Relaxed structures from a DFT study of interstitial B in HfO2 (P21/c)

They can include metastable forms and reference structures, such as a clean host or a free molecule. Learned potentials proposed many of the starting structures, and made any amorphous part.

A periodic cell (BHf48O96, charge +2, net moment 1 μB), relaxed in HSE06:
145
Lattice="-4.2489 10.3633 -5.2169 4.2489 10.3633 5.2169 11.0918 -5.1816 -5.2374" pbc="T T T"
Hf 7.644 5.521 -9.153
O 6.271 6.54 -8.003
O 6.641 9.041 -7.726
O 7.049 3.968 -7.639
B 8.374 4.316 -7.223
O 8.457 0.879 -7.036
O 8.478 5.777 -6.968
O 3.381 6.021 -7.033
O 8.458 11.199 -7.023
Hf 5.083 4.863 -6.746
Hf 5.079 10.148 -6.749
Hf 7.127 2.261 -6.269
Hf 2.22 7.544 -6.322
Hf 7.282 7.558 -6.302
O 8.928 3.568 -6.151
O 9.054 8.544 -6.104
O 9.008 -1.699 -6.031
O 3.923 8.634 -6.035
O 3.814 3.502 -5.947
O -1.273 8.747 -5.906
O 10.836 -3.872 -5.427
O 10.826 1.29 -5.355
O 5.756 6.401 -5.354
O 10.858 11.625 -5.353
O 5.655 1.192 -5.307
O 0.61 6.474 -5.33
O 10.918 6.478 -5.322
O 0.638 11.632 -5.328
O 5.737 11.596 -5.338
O 6.202 3.872 -5.088
O 1.101 9.109 -5.113
O 6.245 9.061 -5.135
O 8.061 6.882 -4.45
O 8.028 1.715 -4.449
O 2.939 6.894 -4.428
O -2.149 12.081 -4.425
O 2.95 12.101 -4.422
O 8.024 12.083 -4.427
Hf 9.744 -2.327 -4.156
Hf -0.428 13.201 -4.15
Hf 4.604 2.804 -4.107
Hf 9.757 2.78 -4.129
Hf -0.446 7.956 -4.144
Hf 4.659 7.962 -4.147
Hf 9.76 7.986 -4.149
Hf 9.714 13.098 -4.147
Hf 4.673 13.183 -4.14
Hf 6.846 0.197 -3.682
Hf 11.987 0.208 -3.709
Hf 1.764 5.395 -3.702
Hf 6.872 5.379 -3.713
Hf 12.008 5.419 -3.682
Hf 1.817 10.585 -3.743
Hf 6.842 10.564 -3.702
Hf 11.994 10.576 -3.712
Hf 6.916 15.757 -3.707
O 8.593 4.293 -3.45
O 8.574 9.484 -3.454
O 8.734 14.743 -3.464
O 8.582 -0.853 -3.42
O 3.455 4.298 -3.377
O 3.498 9.493 -3.436
O 3.486 14.673 -3.404
O -1.791 9.409 -3.174
O 5.298 1.335 -2.711
O 10.403 1.351 -2.746
O 0.197 6.518 -2.721
O 5.304 6.506 -2.734
O 10.415 6.515 -2.743
O 0.2 11.698 -2.73
O 5.286 11.694 -2.731
O 10.422 11.657 -2.748
O 5.335 16.876 -2.735
O 5.788 -1.335 -2.498
O 10.897 3.842 -2.532
O 0.674 3.862 -2.504
O 5.783 3.85 -2.497
O 0.696 9.025 -2.527
O 5.785 9.023 -2.513
O 10.884 9.018 -2.518
O 0.685 14.213 -2.505
O 5.813 14.209 -2.518
O 2.504 0.891 -1.81
O 7.612 0.871 -1.814
O 7.621 6.049 -1.837
O 2.508 6.05 -1.809
O 12.723 6.054 -1.821
O 2.462 11.208 -1.799
O 7.608 11.235 -1.835
O 2.537 16.465 -1.821
Hf 9.295 10.108 -1.551
Hf 4.218 -0.206 -1.521
Hf -0.92 4.986 -1.526
Hf 4.237 4.975 -1.523
Hf 9.338 4.972 -1.543
Hf 4.217 10.146 -1.524
Hf -0.57 10.255 -1.475
Hf -0.898 15.324 -1.532
Hf 4.252 15.349 -1.544
Hf 1.343 2.42 -1.14
Hf 6.453 2.388 -1.099
Hf 11.541 2.377 -1.112
Hf 1.353 7.523 -1.085
Hf 6.438 7.546 -1.101
Hf 11.542 7.569 -1.095
Hf 6.424 12.729 -1.086
Hf 1.392 12.806 -1.073
Hf 1.325 17.918 -1.079
O 13.257 3.438 -0.84
O 3.057 3.475 -0.796
O 8.177 3.465 -0.816
O 3.036 8.642 -0.805
O 8.146 8.632 -0.809
O 3.068 13.853 -0.805
O 4.872 6.446 -0.112
O 10.001 6.424 -0.122
O 4.855 11.619 -0.123
O 0.242 3.943 0.107
O 5.371 3.939 0.108
O 10.497 3.916 0.097
O 0.219 9.116 0.1
O 5.349 9.102 0.102
O 10.464 9.087 0.103
O 0.231 14.299 0.105
O 5.348 14.31 0.104
O 0.198 19.492 0.113
O 2.061 6.9 0.804
O 7.196 6.885 0.774
O 12.309 6.917 0.792
O 2.09 12.106 0.814
O 7.162 12.057 0.802
O 2.084 17.259 0.796
Hf 3.796 7.976 1.081
Hf 8.904 7.975 1.081
Hf 3.808 13.176 1.093
Hf 6.026 5.409 1.523
Hf 6.001 10.562 1.523
O 2.618 4.315 1.794
O 2.608 9.489 1.798
O 7.708 9.452 1.841
O 2.614 14.676 1.813
O 4.441 6.503 2.499
O 4.451 11.699 2.479
O 4.912 9.016 2.721
Hf 3.331 10.125 3.669

A periodic cell (BHf48O96, charge +1), relaxed in HSE06:
145
Lattice="-4.2489 10.3633 -5.2169 4.2489 10.3633 5.2169 11.0918 -5.1816 -5.2374" pbc="T T T"
Hf 7.521 5.384 -8.866
O 6.098 6.547 -7.932
O 6.633 3.856 -7.712
O 6.653 9.036 -7.726
O 8.495 11.229 -7.053
O 8.478 0.873 -7.031
O 3.356 6.011 -7.049
O 8.43 6.07 -7.047
Hf 5.09 10.149 -6.754
Hf 5.044 4.955 -6.716
Hf 2.216 7.559 -6.364
Hf 7.28 2.362 -6.299
Hf 7.289 7.575 -6.288
O -1.165 8.548 -6.108
O 3.961 8.609 -6.069
O 9.038 -1.713 -6.05
O 3.892 3.45 -6.023
O 8.998 3.461 -6.031
O 9.013 8.661 -6.014
O 10.843 1.257 -5.352
O 10.877 6.464 -5.396
O 10.85 11.612 -5.351
O 10.899 -3.898 -5.306
O 5.722 1.251 -5.347
O 5.744 6.428 -5.326
O 0.631 6.46 -5.348
O 5.736 11.619 -5.343
O 1.304 9.032 -5.191
O 6.203 3.913 -5.105
O 6.219 9.108 -5.097
O 2.967 6.867 -4.46
O -1.943 11.692 -4.498
O 8.033 1.726 -4.427
O 8.067 6.894 -4.43
O 2.949 12.077 -4.444
O 8.039 12.068 -4.438
Hf -0.412 8.073 -4.224
Hf 9.739 13.14 -4.157
Hf -0.396 13.26 -4.2
Hf 9.737 -2.333 -4.15
Hf 4.634 2.798 -4.13
Hf 9.749 2.796 -4.127
Hf 4.634 7.993 -4.144
Hf 9.761 8.012 -4.143
B -0.962 10.623 -4.087
Hf 4.644 13.17 -4.143
Hf 1.704 10.548 -3.804
Hf 6.845 0.211 -3.709
Hf 11.986 0.216 -3.717
Hf 1.763 5.429 -3.715
Hf 6.869 5.402 -3.702
Hf 11.997 5.393 -3.694
Hf 6.85 10.58 -3.695
Hf 12.009 10.613 -3.709
Hf 6.881 15.753 -3.727
O 8.594 -0.842 -3.439
O 3.457 4.294 -3.392
O 8.588 4.313 -3.423
O 3.434 9.482 -3.421
O 8.568 9.483 -3.412
O -1.73 9.573 -3.383
O 3.476 14.673 -3.404
O 8.613 14.681 -3.439
O -0.144 11.448 -3.032
O 5.319 1.346 -2.751
O 10.438 6.526 -2.757
O 10.43 1.337 -2.738
O 0.204 6.533 -2.744
O 5.3 6.526 -2.729
O 5.275 11.698 -2.726
O 10.42 11.706 -2.735
O 5.304 16.877 -2.749
O 5.796 -1.324 -2.531
O 0.684 3.831 -2.495
O 5.781 3.873 -2.508
O 10.9 3.854 -2.509
O 0.6 9.041 -2.493
O 10.898 9.042 -2.52
O 5.74 9.05 -2.493
O 0.657 14.077 -2.514
O 5.79 14.209 -2.51
O 2.345 11.256 -1.878
O 2.514 0.898 -1.834
O 7.639 0.878 -1.837
O 12.734 6.046 -1.805
O 2.51 6.088 -1.828
O 7.617 6.077 -1.821
O 7.607 11.246 -1.828
O 2.474 16.362 -1.783
Hf -0.89 4.986 -1.536
Hf 4.218 4.999 -1.546
Hf 9.343 4.992 -1.538
Hf 9.324 10.149 -1.541
Hf 4.151 10.169 -1.55
Hf -0.898 15.313 -1.528
Hf 4.252 15.354 -1.532
Hf 4.211 -0.185 -1.429
Hf -0.93 10.143 -1.413
Hf 6.505 2.4 -1.153
Hf 1.312 2.364 -1.129
Hf 11.547 2.373 -1.105
Hf 1.304 7.56 -1.103
Hf 6.429 7.582 -1.099
Hf 11.554 7.572 -1.108
Hf 6.42 12.731 -1.097
Hf 1.33 17.902 -1.085
Hf 1.408 12.805 -0.993
O 13.271 3.443 -0.83
O 2.998 3.488 -0.764
O 8.183 3.5 -0.803
O 2.992 8.687 -0.789
O 8.14 8.67 -0.795
O 3.084 13.838 -0.773
O 4.978 1.404 -0.207
O 9.993 6.449 -0.138
O 4.864 6.478 -0.131
O 4.832 11.632 -0.126
O 0.269 3.906 0.119
O 10.485 3.923 0.097
O 5.356 3.999 0.095
O 0.214 9.112 0.138
O 5.325 9.121 0.1
O 10.469 9.108 0.083
O 0.252 14.309 0.116
O 5.369 14.306 0.109
O 0.212 19.478 0.126
O 2.073 6.884 0.784
O 7.178 6.918 0.802
O 12.295 6.917 0.785
O 2.092 12.098 0.844
O 7.159 12.078 0.784
O 2.064 17.335 0.828
Hf 3.783 7.981 1.074
Hf 8.9 8.019 1.088
Hf 3.832 13.18 1.109
Hf 6.044 5.427 1.512
Hf 6.025 10.557 1.515
O 2.582 4.244 1.814
O 2.608 9.488 1.824
O 7.724 9.5 1.822
O 2.632 14.698 1.795
O 4.441 6.474 2.481
O 4.445 11.69 2.514
O 4.913 9.008 2.728
Hf 3.35 10.131 3.698

A periodic cell (BHf48O96, charge +2, net moment 1 μB), relaxed in HSE06:
145
Lattice="-4.2489 10.3633 -5.2169 4.2489 10.3633 5.2169 11.0918 -5.1816 -5.2374" pbc="T T T"
Hf 7.434 5.375 -8.832
O 6.071 6.55 -7.913
O 6.631 3.86 -7.703
O 6.653 9.027 -7.732
O 8.452 6.052 -7.117
O 8.489 11.224 -7.052
O 8.478 0.858 -7.031
O 3.338 6.03 -7.02
Hf 5.092 10.151 -6.752
Hf 5.017 4.952 -6.692
Hf 7.303 2.362 -6.303
Hf 2.208 7.573 -6.33
Hf 7.3 7.571 -6.288
O 9.029 3.48 -6.112
O -1.162 8.558 -6.081
O 9.036 -1.723 -6.048
O 3.886 3.446 -6.01
O 3.927 8.634 -6.04
O 9.021 8.64 -6.025
O 10.851 1.251 -5.361
O 10.849 6.433 -5.354
O 10.898 -3.9 -5.295
O 5.735 1.25 -5.335
O 0.63 6.44 -5.337
O 5.737 6.425 -5.321
O 5.739 11.613 -5.345
O 10.859 11.608 -5.337
O 0.68 11.677 -5.337
O 6.205 3.909 -5.105
O 1.138 9.103 -5.117
O 6.223 9.094 -5.112
B -1.305 10.63 -4.548
O -2.005 11.79 -4.48
O 8.052 1.733 -4.442
O 2.937 6.893 -4.429
O 8.063 6.879 -4.444
O 2.954 12.086 -4.416
O 8.035 12.069 -4.438
Hf 9.731 -2.331 -4.155
Hf 9.772 2.804 -4.158
Hf -0.386 7.877 -4.195
Hf 9.725 13.13 -4.157
Hf 4.65 2.78 -4.127
Hf 4.655 7.973 -4.136
Hf 9.763 7.996 -4.139
Hf 4.673 13.17 -4.141
Hf -0.336 13.265 -4.126
Hf 6.866 0.218 -3.712
Hf 11.991 0.207 -3.713
Hf 1.792 5.376 -3.705
Hf 6.874 5.384 -3.698
Hf 11.996 5.392 -3.697
O -1.609 9.662 -3.651
Hf 1.796 10.579 -3.708
Hf 6.861 10.566 -3.697
Hf 11.985 10.578 -3.705
Hf 6.874 15.757 -3.717
O 8.597 -0.839 -3.436
O 3.478 4.285 -3.394
O 8.6 4.307 -3.44
O 3.469 9.473 -3.411
O 8.585 9.486 -3.42
O 3.492 14.681 -3.42
O 8.618 14.69 -3.424
O 10.428 1.337 -2.75
O 0.164 11.694 -2.755
O 5.315 1.329 -2.726
O 0.214 6.484 -2.739
O 5.301 6.505 -2.721
O 10.433 6.521 -2.738
O 5.294 11.685 -2.725
O 10.422 11.709 -2.727
O 5.308 16.878 -2.732
O 5.808 -1.332 -2.517
O 0.682 3.832 -2.512
O 5.789 3.844 -2.494
O 10.906 3.846 -2.522
O 0.562 9.016 -2.522
O 5.78 9.021 -2.502
O 10.906 9.039 -2.518
O 0.696 14.216 -2.503
O 5.8 14.199 -2.515
O 2.503 0.894 -1.825
O 7.63 0.874 -1.826
O 2.506 6.047 -1.813
O 12.738 6.05 -1.812
O 7.621 6.052 -1.82
O 2.47 11.207 -1.807
O 7.615 11.235 -1.822
O 2.494 16.391 -1.778
Hf 4.225 -0.208 -1.528
Hf -0.898 4.972 -1.533
Hf 4.225 4.976 -1.526
Hf 9.343 4.972 -1.542
Hf 4.215 10.137 -1.521
Hf 9.328 10.146 -1.534
Hf -0.875 10.194 -1.469
Hf -0.894 15.324 -1.514
Hf 4.235 15.318 -1.545
Hf 1.307 2.406 -1.15
Hf 6.486 2.381 -1.113
Hf 11.548 2.37 -1.116
Hf 1.324 7.551 -1.093
Hf 6.447 7.558 -1.093
Hf 11.548 7.56 -1.104
Hf 1.346 12.745 -1.078
Hf 6.425 12.719 -1.092
Hf 1.325 17.916 -1.085
O 13.275 3.44 -0.83
O 3.032 3.457 -0.751
O 8.182 3.467 -0.812
O 3.024 8.644 -0.802
O 8.161 8.646 -0.809
O 3.058 13.804 -0.821
O 4.877 6.446 -0.113
O 9.992 6.438 -0.128
O 4.859 11.612 -0.111
O 0.271 3.902 0.109
O 10.489 3.923 0.093
O 5.385 3.962 0.114
O 0.238 9.115 0.108
O 5.343 9.102 0.108
O 10.479 9.107 0.092
O 0.244 14.282 0.11
O 5.353 14.291 0.098
O 0.213 19.478 0.136
O 2.073 6.883 0.791
O 7.191 6.921 0.804
O 12.295 6.912 0.791
O 2.061 12.091 0.805
O 7.173 12.072 0.795
O 2.055 17.334 0.856
Hf 3.786 7.977 1.082
Hf 8.913 7.998 1.079
Hf 3.786 13.165 1.071
Hf 6.044 5.434 1.53
Hf 6.01 10.565 1.516
O 2.591 4.233 1.824
O 2.618 9.489 1.817
O 7.733 9.501 1.8
O 2.628 14.697 1.785
O 4.441 6.509 2.499
O 4.432 11.699 2.509
O 4.924 9.025 2.736
Hf 3.349 10.138 3.694

A periodic cell (BHf48O96, net moment 1 μB), relaxed in HSE06:
145
Lattice="-4.2489 10.3633 -5.2169 4.2489 10.3633 5.2169 11.0918 -5.1816 -5.2374" pbc="T T T"
Hf 7.533 5.345 -8.893
O 6.09 6.552 -7.929
O 6.616 3.837 -7.708
O 6.663 9.034 -7.727
O 8.492 11.228 -7.054
O 8.477 0.861 -7.039
O 3.349 6.038 -7.037
O 8.437 6.047 -7.048
Hf 5.092 10.143 -6.755
Hf 5.046 4.965 -6.725
Hf 7.298 2.363 -6.307
Hf 2.191 7.578 -6.337
Hf 7.298 7.559 -6.303
O -1.061 8.362 -6.207
O 9.037 -1.72 -6.05
O 9.027 3.463 -6.082
O 3.898 3.464 -6.021
O 3.938 8.622 -6.049
O 9.022 8.644 -6.023
O 10.853 1.252 -5.366
O 10.889 -3.913 -5.328
O 5.734 1.25 -5.34
O 0.64 6.424 -5.324
O 5.741 6.426 -5.325
O 10.847 6.435 -5.339
O 5.738 11.612 -5.349
O 10.853 11.589 -5.341
O 0.746 11.716 -5.345
O 6.213 3.914 -5.104
O 1.215 9.074 -5.121
O 6.222 9.099 -5.109
B -1.417 10.488 -4.646
O 8.047 1.725 -4.435
O 2.955 6.878 -4.435
O 8.053 6.898 -4.424
O -1.959 11.858 -4.389
O 2.977 12.083 -4.412
O 8.033 12.057 -4.449
Hf 9.76 2.803 -4.158
Hf -0.409 7.978 -4.22
Hf 9.725 13.131 -4.153
Hf 9.751 -2.349 -4.144
Hf 4.652 2.791 -4.127
Hf 4.647 7.98 -4.141
Hf 9.766 7.994 -4.141
Hf -0.356 13.216 -4.123
Hf 4.668 13.17 -4.141
Hf 6.847 0.209 -3.69
Hf 12.002 0.21 -3.715
Hf 1.774 5.398 -3.706
Hf 6.869 5.394 -3.698
Hf 11.991 5.392 -3.698
Hf 1.758 10.583 -3.719
Hf 6.862 10.565 -3.702
Hf 11.991 10.588 -3.718
Hf 6.868 15.764 -3.712
O -1.672 9.615 -3.481
O 8.598 -0.853 -3.435
O 3.466 4.283 -3.39
O 8.595 4.314 -3.435
O 3.473 9.482 -3.418
O 8.586 9.482 -3.414
O 3.497 14.688 -3.427
O 8.597 14.678 -3.432
O 10.432 1.336 -2.754
O 5.328 1.353 -2.729
O 0.203 6.527 -2.749
O 5.303 6.515 -2.721
O 10.429 6.522 -2.733
O 0.198 11.711 -2.706
O 5.309 11.689 -2.728
O 10.42 11.693 -2.733
O 5.293 16.875 -2.727
O 5.814 -1.334 -2.519
O 0.677 3.837 -2.494
O 10.898 3.849 -2.523
O 5.788 3.865 -2.497
O 0.603 9.048 -2.524
O 5.786 9.025 -2.5
O 10.907 9.036 -2.516
O 0.69 14.21 -2.502
O 5.794 14.207 -2.51
O 2.527 0.998 -1.901
O 7.645 0.875 -1.827
O 12.732 6.047 -1.813
O 2.499 6.061 -1.816
O 7.62 6.058 -1.81
O 2.492 11.217 -1.811
O 7.626 11.243 -1.833
O 2.442 16.307 -1.759
Hf -0.896 4.975 -1.535
Hf 4.217 4.972 -1.522
Hf 9.345 4.978 -1.534
Hf 4.212 10.143 -1.533
Hf 9.332 10.143 -1.532
Hf -0.9 10.19 -1.484
Hf -0.89 15.318 -1.519
Hf 4.225 15.323 -1.53
Hf 4.131 -0.193 -1.412
Hf 1.317 2.395 -1.113
Hf 6.488 2.383 -1.123
Hf 11.543 2.369 -1.118
Hf 1.314 7.566 -1.105
Hf 6.443 7.562 -1.085
Hf 11.55 7.561 -1.095
Hf 1.343 12.735 -1.081
Hf 6.438 12.731 -1.1
Hf 1.34 17.907 -1.096
O 13.249 3.447 -0.835
O 8.192 3.474 -0.811
O 3.025 8.649 -0.807
O 8.151 8.656 -0.793
O 3.071 13.785 -0.821
O 3.025 3.481 -0.743
O 9.988 6.442 -0.121
O 4.869 6.453 -0.118
O 4.869 11.618 -0.119
O 0.263 3.908 0.123
O 10.491 3.925 0.094
O 5.384 3.968 0.105
O 0.236 9.112 0.109
O 5.339 9.106 0.104
O 10.469 9.107 0.095
O 0.251 14.276 0.113
O 5.356 14.284 0.109
O 0.162 19.419 0.119
O 2.072 6.893 0.785
O 7.175 6.925 0.823
O 12.298 6.909 0.786
O 2.066 12.083 0.809
O 7.192 12.072 0.756
O 2.049 17.343 0.843
Hf 3.788 7.984 1.078
Hf 8.892 8.024 1.115
Hf 3.791 13.162 1.077
Hf 6.032 5.412 1.526
Hf 6.017 10.587 1.508
O 2.605 4.258 1.82
O 2.616 9.487 1.815
O 7.711 9.515 1.813
O 2.633 14.701 1.778
O 4.44 6.52 2.493
O 4.424 11.698 2.503
O 4.935 9.037 2.737
Hf 3.354 10.132 3.699

A periodic cell (BHf48O96, charge -1), relaxed in HSE06:
145
Lattice="-4.2489 10.3633 -5.2169 4.2489 10.3633 5.2169 11.0918 -5.1816 -5.2374" pbc="T T T"
Hf 7.523 5.357 -8.931
O 6.066 6.557 -7.9
O 6.605 3.808 -7.721
O 6.674 9.03 -7.729
O 8.479 0.828 -7.035
O 8.39 5.959 -6.99
O 3.333 6.056 -7.022
O 8.483 11.204 -7.039
Hf 5.097 10.134 -6.762
Hf 5.049 4.969 -6.735
Hf 7.31 2.345 -6.329
Hf 7.3 7.535 -6.314
Hf 2.161 7.6 -6.321
O 9.057 3.419 -6.135
O -1.145 8.53 -6.075
O 9.038 8.606 -6.058
O 9.013 -1.72 -6.04
O 3.887 3.479 -6.036
O 3.907 8.641 -6.026
O 5.746 1.24 -5.361
O 10.861 1.237 -5.364
O 10.852 6.424 -5.357
O 5.741 11.607 -5.355
O 0.85 11.7 -5.363
O 10.736 -3.91 -5.306
O 0.61 6.445 -5.316
O 5.727 6.418 -5.313
O 10.86 11.581 -5.342
O 6.206 3.902 -5.111
O 1.126 9.116 -5.078
O 6.216 9.081 -5.123
B -1.652 10.824 -4.78
O 8.029 12.053 -4.46
O 8.052 1.723 -4.447
O 2.927 6.883 -4.413
O 8.042 6.901 -4.422
O 3.023 12.081 -4.406
Hf 9.769 2.788 -4.174
Hf -0.43 7.972 -4.172
Hf 9.765 7.979 -4.153
Hf 9.764 -2.361 -4.14
Hf 4.641 2.774 -4.15
Hf 4.646 7.961 -4.141
O -2.189 12.153 -4.133
Hf 9.719 13.125 -4.15
Hf -0.377 13.15 -4.134
Hf 4.685 13.185 -4.139
Hf 6.855 0.202 -3.692
Hf 12.021 0.188 -3.722
Hf 1.767 5.37 -3.685
Hf 6.865 5.381 -3.703
Hf 11.995 5.381 -3.707
Hf 1.798 10.593 -3.721
Hf 6.864 10.555 -3.725
Hf 11.996 10.571 -3.71
Hf 6.865 15.78 -3.706
O -1.586 9.781 -3.634
O 8.597 4.304 -3.453
O 8.595 -0.86 -3.423
O 3.463 4.258 -3.388
O 3.48 9.473 -3.411
O 8.587 9.469 -3.436
O 3.49 14.683 -3.409
O 8.589 14.686 -3.438
O 10.437 1.331 -2.762
O 5.362 1.362 -2.753
O 0.202 6.492 -2.734
O 5.297 6.503 -2.715
O 10.426 6.514 -2.747
O 0.228 11.684 -2.709
O 5.317 11.686 -2.736
O 10.422 11.671 -2.745
O 5.281 16.89 -2.718
O 5.799 -1.315 -2.503
O 0.673 3.774 -2.48
O 10.898 3.842 -2.532
O 5.794 3.868 -2.501
O 0.591 9.013 -2.513
O 5.791 9.014 -2.511
O 10.897 9.021 -2.514
O 0.704 14.19 -2.496
O 5.79 14.221 -2.515
O 2.686 1.238 -2.182
O 7.645 11.251 -1.893
O 7.672 0.891 -1.839
O 2.494 6.027 -1.792
O 12.715 6.031 -1.812
O 7.629 6.056 -1.823
O 2.513 11.217 -1.804
O 2.471 16.365 -1.759
Hf -0.866 4.926 -1.523
Hf 4.214 4.936 -1.504
Hf 9.359 4.983 -1.546
Hf 4.221 10.128 -1.533
Hf 9.329 10.137 -1.543
Hf -0.911 10.194 -1.522
Hf -0.884 15.312 -1.53
Hf 4.219 15.327 -1.521
Hf 4.055 -0.058 -1.416
Hf 6.522 2.399 -1.138
Hf 11.545 2.361 -1.129
Hf 6.441 7.544 -1.088
Hf 1.31 7.552 -1.098
Hf 11.552 7.554 -1.09
Hf 1.353 12.732 -1.076
Hf 6.447 12.722 -1.135
Hf 1.328 17.929 -1.077
Hf 1.38 2.223 -1.007
O 13.246 3.43 -0.845
O 8.211 3.49 -0.804
O 3.028 8.637 -0.815
O 8.13 8.672 -0.784
O 3.071 13.798 -0.798
O 3.048 3.435 -0.73
O 4.863 6.443 -0.114
O 9.975 6.44 -0.125
O 4.871 11.621 -0.123
O 0.255 3.901 0.12
O 10.506 3.932 0.09
O 5.4 3.962 0.101
O 0.235 9.108 0.103
O 5.338 9.097 0.086
O 10.453 9.101 0.101
O 0.253 14.263 0.116
O 5.364 14.28 0.112
O 0.138 19.395 0.115
O 7.253 11.988 0.611
O 2.061 6.914 0.801
O 7.177 6.905 0.809
O 12.27 6.928 0.801
O 2.076 12.075 0.818
O 2.036 17.348 0.874
Hf 3.789 7.978 1.081
Hf 8.881 8.034 1.126
Hf 3.81 13.151 1.107
Hf 6.017 5.401 1.528
Hf 6.02 10.599 1.469
O 2.674 4.341 1.793
O 2.617 9.482 1.809
O 2.635 14.679 1.783
O 7.675 9.479 1.856
O 4.446 6.52 2.5
O 4.446 11.632 2.524
O 4.942 9.027 2.728
Hf 3.359 10.126 3.705

A periodic cell (BHf48O96, net moment 1 μB), relaxed in HSE06:
145
Lattice="-4.2489 10.3633 -5.2169 4.2489 10.3633 5.2169 11.0918 -5.1816 -5.2374" pbc="T T T"
Hf 7.531 5.342 -8.894
O 6.088 6.549 -7.929
O 6.614 3.834 -7.709
O 6.66 9.031 -7.728
O 8.49 11.225 -7.054
O 8.474 0.857 -7.039
O 3.347 6.035 -7.037
O 8.435 6.044 -7.049
Hf 5.09 10.14 -6.756
Hf 5.044 4.962 -6.725
Hf 7.296 2.36 -6.307
Hf 2.189 7.575 -6.338
Hf 7.296 7.556 -6.303
O -1.063 8.359 -6.207
O 9.035 -1.723 -6.051
O 9.025 3.46 -6.082
O 3.896 3.461 -6.021
O 3.936 8.619 -6.049
O 9.02 8.641 -6.023
O 10.851 1.249 -5.366
O 10.886 -3.916 -5.329
O 5.732 1.247 -5.34
O 0.638 6.421 -5.324
O 5.739 6.423 -5.325
O 10.845 6.432 -5.34
O 5.735 11.609 -5.35
O 10.851 11.586 -5.341
O 0.744 11.713 -5.346
O 6.211 3.911 -5.104
O 1.213 9.071 -5.121
O 6.22 9.096 -5.11
B -1.42 10.485 -4.646
O 8.045 1.722 -4.436
O 2.952 6.875 -4.435
O 8.051 6.895 -4.424
O -1.961 11.855 -4.389
O 2.975 12.079 -4.413
O 8.031 12.054 -4.45
Hf 9.758 2.8 -4.158
Hf -0.411 7.975 -4.22
Hf 9.723 13.128 -4.153
Hf 9.749 -2.352 -4.144
Hf 4.65 2.788 -4.127
Hf 4.645 7.977 -4.141
Hf 9.764 7.991 -4.141
Hf -0.358 13.212 -4.124
Hf 4.666 13.167 -4.142
Hf 6.845 0.206 -3.69
Hf 12 0.207 -3.716
Hf 1.772 5.395 -3.706
Hf 6.867 5.391 -3.698
Hf 11.989 5.389 -3.699
Hf 1.756 10.58 -3.72
Hf 6.86 10.562 -3.703
Hf 11.989 10.585 -3.718
Hf 6.866 15.761 -3.713
O -1.674 9.611 -3.482
O 8.596 -0.856 -3.436
O 3.464 4.28 -3.39
O 8.593 4.31 -3.435
O 3.471 9.479 -3.418
O 8.583 9.479 -3.414
O 3.495 14.685 -3.427
O 8.595 14.675 -3.433
O 10.429 1.333 -2.755
O 5.326 1.35 -2.729
O 0.201 6.524 -2.75
O 5.3 6.512 -2.722
O 10.427 6.519 -2.733
O 0.196 11.708 -2.706
O 5.307 11.686 -2.728
O 10.418 11.69 -2.733
O 5.291 16.872 -2.727
O 5.812 -1.337 -2.52
O 0.675 3.834 -2.494
O 10.896 3.845 -2.523
O 5.786 3.862 -2.497
O 0.601 9.044 -2.525
O 5.784 9.022 -2.5
O 10.905 9.033 -2.516
O 0.688 14.207 -2.502
O 5.792 14.204 -2.51
O 2.525 0.995 -1.902
O 7.643 0.872 -1.827
O 12.729 6.044 -1.813
O 2.497 6.057 -1.816
O 7.618 6.055 -1.81
O 2.49 11.214 -1.811
O 7.624 11.24 -1.834
O 2.44 16.304 -1.76
Hf -0.899 4.972 -1.535
Hf 4.215 4.969 -1.522
Hf 9.343 4.975 -1.534
Hf 4.21 10.14 -1.533
Hf 9.33 10.14 -1.533
Hf -0.903 10.186 -1.485
Hf -0.892 15.315 -1.519
Hf 4.222 15.32 -1.531
Hf 4.129 -0.196 -1.412
Hf 1.315 2.392 -1.114
Hf 6.485 2.38 -1.123
Hf 11.541 2.366 -1.118
Hf 1.312 7.563 -1.106
Hf 6.44 7.559 -1.085
Hf 11.548 7.558 -1.096
Hf 1.341 12.732 -1.081
Hf 6.436 12.728 -1.1
Hf 1.338 17.904 -1.096
O 13.247 3.443 -0.836
O 8.189 3.471 -0.811
O 3.023 8.646 -0.808
O 8.149 8.653 -0.793
O 3.069 13.782 -0.822
O 3.023 3.478 -0.743
O 4.866 6.45 -0.118
O 9.985 6.439 -0.121
O 4.866 11.615 -0.119
O 0.261 3.905 0.123
O 10.489 3.922 0.093
O 5.382 3.964 0.104
O 0.234 9.109 0.108
O 5.337 9.103 0.104
O 10.467 9.104 0.095
O 0.249 14.272 0.113
O 5.354 14.281 0.108
O 0.159 19.416 0.119
O 2.07 6.89 0.785
O 7.173 6.922 0.822
O 12.296 6.906 0.785
O 2.064 12.08 0.809
O 7.19 12.068 0.756
O 2.047 17.34 0.843
Hf 3.786 7.981 1.077
Hf 8.89 8.021 1.115
Hf 3.789 13.159 1.077
Hf 6.029 5.409 1.526
Hf 6.015 10.584 1.507
O 2.603 4.255 1.82
O 2.614 9.484 1.814
O 7.709 9.511 1.813
O 2.631 14.698 1.778
O 4.438 6.517 2.492
O 4.422 11.695 2.502
O 4.933 9.034 2.737
Hf 3.351 10.129 3.699
